Relaxed point defects in BeZnGe2As4 (I-42m)

Each is one defect in a periodic cell, named by the atoms that it adds and removes. Nearby atoms may have rearranged, and its site needn't be the most stable one. Unless it was free, the lattice is the bulk crystal's, which may come from another functional.

One interstitial Br atom (As24Be6BrGe12Zn6, charge -1), loosely relaxed in r2SCAN:
49
Lattice="2.7687 -8.306 -5.4933 2.7687 8.306 -5.4933 8.306 -2.7687 5.4933" pbc="T T T"
Ge 5.571 -2.755 -8.235
As 7.051 -1.434 -6.806
As 4.097 1.458 -6.788
As 4.199 -3.994 -6.743
As 12.054 -1.906 -6.381
Zn 5.569 -0.015 -5.552
Be 8.289 -2.769 -5.524
Zn 5.58 -5.449 -5.408
Zn 10.958 0.023 -5.42
As 4.091 -6.986 -4.259
As 4.138 -1.53 -4.306
As 4.055 4.097 -4.26
As 12.598 -4.051 -4.226
As 6.971 -3.976 -4.174
As 9.528 -1.447 -4.174
As 6.969 1.448 -4.23
Ge 2.791 -0.118 -2.941
Ge 5.549 -8.281 -2.783
Ge 2.767 -5.554 -2.785
Ge 8.266 -5.414 -2.796
Ge 11.072 -2.757 -2.77
Ge 5.427 2.706 -2.808
Ge 5.498 -2.743 -2.726
Ge 8.22 -0.017 -2.708
Ge 8.134 5.418 -2.749
As 1.297 -1.341 -1.393
As 4.049 1.289 -1.397
As 6.852 -6.817 -1.31
As 4.187 -4.219 -1.286
As 9.755 -4.204 -1.273
As 9.757 1.301 -1.303
As 6.712 4.114 -1.307
As 6.757 -1.276 -1.204
Be 11.08 -5.563 -0.064
Be 0.061 -0.006 -0.094
Be 11.108 0.001 -0.07
Be 5.371 0.086 -0.112
Zn 8.411 2.86 -0.075
Be 5.508 -5.539 -0.045
Zn 2.724 -2.747 -0.042
Zn 8.284 -2.733 0.021
As 6.575 1.677 0.902
As 9.769 -6.87 1.215
As 6.806 -4.226 1.243
As 4.177 -1.294 1.225
As 9.873 -1.346 1.183
Ge 8.275 -5.577 2.671
Br 6.936 -0.024 2.67
Ge 9.208 -0.743 3.525

One interstitial Br atom (As24Be6BrGe12Zn6, charge +1), loosely relaxed in r2SCAN:
49
Lattice="2.7687 -8.306 -5.4933 2.7687 8.306 -5.4933 8.306 -2.7687 5.4933" pbc="T T T"
Ge 5.528 -2.73 -8.236
As 4.18 1.535 -6.874
As 6.987 -1.412 -6.769
As 4.143 -4.009 -6.666
Be 2.991 3.069 -5.868
Zn 5.596 -5.508 -5.481
Be 8.29 -2.734 -5.519
Zn 5.542 0.063 -5.528
Be 13.772 -2.706 -5.443
Zn 10.9 0.133 -5.395
Zn 5.548 5.551 -5.419
As 4.112 -6.962 -4.271
As 4.108 -1.421 -4.258
As 6.978 1.521 -4.272
As 7.052 -4.075 -4.222
As 12.516 -4.053 -4.201
As 9.538 -1.408 -4.189
As 4.058 4.098 -4.196
Ge 8.362 -5.557 -2.784
Ge 2.824 -5.466 -2.849
Ge 5.542 -2.749 -2.833
Ge 11.072 -2.688 -2.775
Ge 8.279 0.099 -2.779
Ge 5.571 2.81 -2.762
Ge 5.527 -8.255 -2.748
Ge 8.277 5.588 -2.7
Ge 3.091 -0.081 -2.52
As 9.814 1.559 -1.469
As 6.74 -1.235 -1.376
As 6.81 -6.758 -1.297
As 9.802 -4.208 -1.324
As 4.192 -4.127 -1.33
As 1.282 -1.265 -1.213
As 4.391 1.404 -1.15
As 6.843 4.243 -1.248
As 9.555 -9.71 -1.05
Zn 8.046 -2.941 -0.386
Be 5.466 -5.46 -0.074
Be 11.074 -5.467 -0.011
Zn 8.322 2.783 0.009
Be 5.605 0.007 0.085
Br 9.547 -0.79 0.221
As 9.767 -6.782 1.208
As 6.753 -4.141 1.216
As 4.224 -1.266 1.31
As 6.971 1.24 1.345
As 9.267 -2.125 2.298
Ge 8.347 -5.37 2.592
Ge 8.243 -0.003 3.094

One interstitial Br atom (As24Be6BrGe12Zn6, atomic moments summing to 0.5 μB), loosely relaxed in r2SCAN:
49
Lattice="2.7687 -8.306 -5.4933 2.7687 8.306 -5.4933 8.306 -2.7687 5.4933" pbc="T T T"
Ge 5.503 -2.723 -8.305
Ge 8.423 -0.079 -8.033
Ge 5.417 2.923 -7.972
As 4.053 -4.026 -6.845
As 6.952 -1.498 -6.724
As 3.988 1.45 -6.683
Zn 5.797 -5.248 -5.742
Be 8.319 -2.768 -5.512
Zn 5.506 -0.008 -5.492
Br 3.803 -6.986 -5.371
Zn 11.17 -0.13 -5.426
Zn 5.334 5.675 -5.441
As 12.494 -4.038 -4.265
As 6.992 1.448 -4.269
As 7.066 -4.006 -4.151
As 4.054 -1.47 -4.22
As 9.593 -1.465 -4.21
As 4.005 4.069 -4.246
As 4.781 -6.255 -3.04
Ge 8.12 5.488 -2.963
Ge 11.002 2.648 -2.932
Ge 11.051 -2.763 -2.751
Ge 2.698 -0.025 -2.782
Ge 8.262 -0.005 -2.76
Ge 5.511 2.744 -2.824
Ge 8.33 -5.557 -2.72
Ge 5.494 -2.745 -2.71
As 9.517 -9.847 -1.501
As 1.174 -1.456 -1.475
As 9.769 -4.227 -1.262
As 6.817 -1.295 -1.263
As 4.221 1.302 -1.342
As 9.72 1.316 -1.322
As 6.785 4.22 -1.346
As 7.001 -6.865 -1.114
As 4.175 -4.035 -1.077
Be 10.765 5.303 -0.439
Be 5.503 -5.551 -0.074
Zn 8.273 2.798 -0.062
Be 11.066 -5.561 -0.007
Zn 8.269 -2.784 -0.028
Be 5.494 0.021 -0.026
Be 10.967 0.005 -0.008
As 6.786 -4.263 1.181
As 4.09 -1.229 1.216
As 6.819 1.334 1.236
As 9.808 -6.94 1.257
As 9.698 -1.318 1.262
Ge 8.224 -0.024 2.709
